Relaxed crystal structures

LiPdIn2 (Fm-3m), relaxed in r2SCAN:
{"group": "Fm-3m", "cell": {"a": 6.553}, "sites": [["Li", "4a", 0, 0, 0], ["Pd", "4b", 0.5, 0.5, 0.5], ["In", "8c", 0.25, 0.25, 0.25]]}

LiPdH (P4/mmm), relaxed in r2SCAN:
{"group": "P4/mmm", "cell": {"a": 2.924, "c": 3.5}, "sites": [["Pd", "1a", 0, 0, 0], ["H", "1b", 0, 0, 0.5], ["Li", "1d", 0.5, 0.5, 0.5]]}

LiPdH (P4/mmm), relaxed in r2SCAN:
{"group": "P4/mmm", "cell": {"a": 2.776, "c": 3.928}, "sites": [["Pd", "1a", 0, 0, 0], ["H", "1c", 0.5, 0.5, 0], ["Li", "1d", 0.5, 0.5, 0.5]]}

Li3PdH3 (P4/mmm), relaxed in r2SCAN:
{"group": "P4/mmm", "cell": {"a": 3.029, "c": 7.156}, "sites": [["Pd", "1a", 0, 0, 0], ["H", "2g", 0, 0, 0.2334], ["Li", "1b", 0, 0, 0.5], ["Li", "2h", 0.5, 0.5, 0.2169], ["H", "1d", 0.5, 0.5, 0.5]]}

Li4PdH4 (I4/mmm), relaxed in r2SCAN:
{"group": "I4/mmm", "cell": {"a": 3, "c": 18.262}, "sites": [["Pd", "2a", 0, 0, 0], ["H", "4e", 0, 0, 0.0917], ["Li", "4e", 0, 0, 0.1975], ["H", "4e", 0, 0, 0.3044], ["Li", "4e", 0, 0, 0.4145]]}

LiCa2PdH6 (P4/mmm), relaxed in r2SCAN:
{"group": "P4/mmm", "cell": {"a": 3.711, "c": 7.25}, "sites": [["Pd", "1a", 0, 0, 0], ["Li", "1b", 0, 0, 0.5], ["Ca", "2h", 0.5, 0.5, 0.2532], ["H", "2g", 0, 0, 0.2426], ["H", "2f", 0, 0.5, 0], ["H", "2e", 0, 0.5, 0.5]]}

LiSr2PdH6 (P4/mmm), relaxed in r2SCAN:
{"group": "P4/mmm", "cell": {"a": 3.859, "c": 7.572}, "sites": [["Pd", "1a", 0, 0, 0], ["Li", "1b", 0, 0, 0.5], ["Sr", "2h", 0.5, 0.5, 0.2512], ["H", "2g", 0, 0, 0.2363], ["H", "2f", 0, 0.5, 0], ["H", "2e", 0, 0.5, 0.5]]}

Li4PdH2F2 (I4/mmm), relaxed in r2SCAN:
{"group": "I4/mmm", "cell": {"a": 2.972, "c": 18.193}, "sites": [["Pd", "2a", 0, 0, 0], ["H", "4e", 0, 0, 0.0917], ["Li", "4e", 0, 0, 0.1978], ["F", "4e", 0, 0, 0.3036], ["Li", "4e", 0, 0, 0.4139]]}

Li4PdH4 (P4/nmm), relaxed in r2SCAN:
{"group": "P4/nmm", "origin": 2, "cell": {"a": 3.003, "c": 18.242}, "sites": [["Pd", "2c", 0.25, 0.25, 0.1422], ["H", "2c", 0.25, 0.25, 0.0502], ["H", "2c", 0.25, 0.25, 0.234], ["H", "2c", 0.25, 0.25, 0.4464], ["H", "2c", 0.25, 0.25, 0.6619], ["Li", "2c", 0.25, 0.25, 0.9416], ["Li", "2c", 0.25, 0.25, 0.3398], ["Li", "2c", 0.25, 0.25, 0.5539], ["Li", "2c", 0.25, 0.25, 0.7723]]}

Li4PdH4 (P4/mmm), relaxed in r2SCAN:
{"group": "P4/mmm", "cell": {"a": 2.945, "c": 18.649}, "sites": [["H", "1a", 0, 0, 0], ["Li", "1c", 0.5, 0.5, 0], ["Pd", "2g", 0, 0, 0.0921], ["H", "2g", 0, 0, 0.1829], ["Li", "2h", 0.5, 0.5, 0.178], ["Li", "2g", 0, 0, 0.2885], ["H", "2h", 0.5, 0.5, 0.2869], ["H", "2g", 0, 0, 0.3938], ["Li", "2h", 0.5, 0.5, 0.3938], ["Li", "1b", 0, 0, 0.5], ["H", "1d", 0.5, 0.5, 0.5]]}
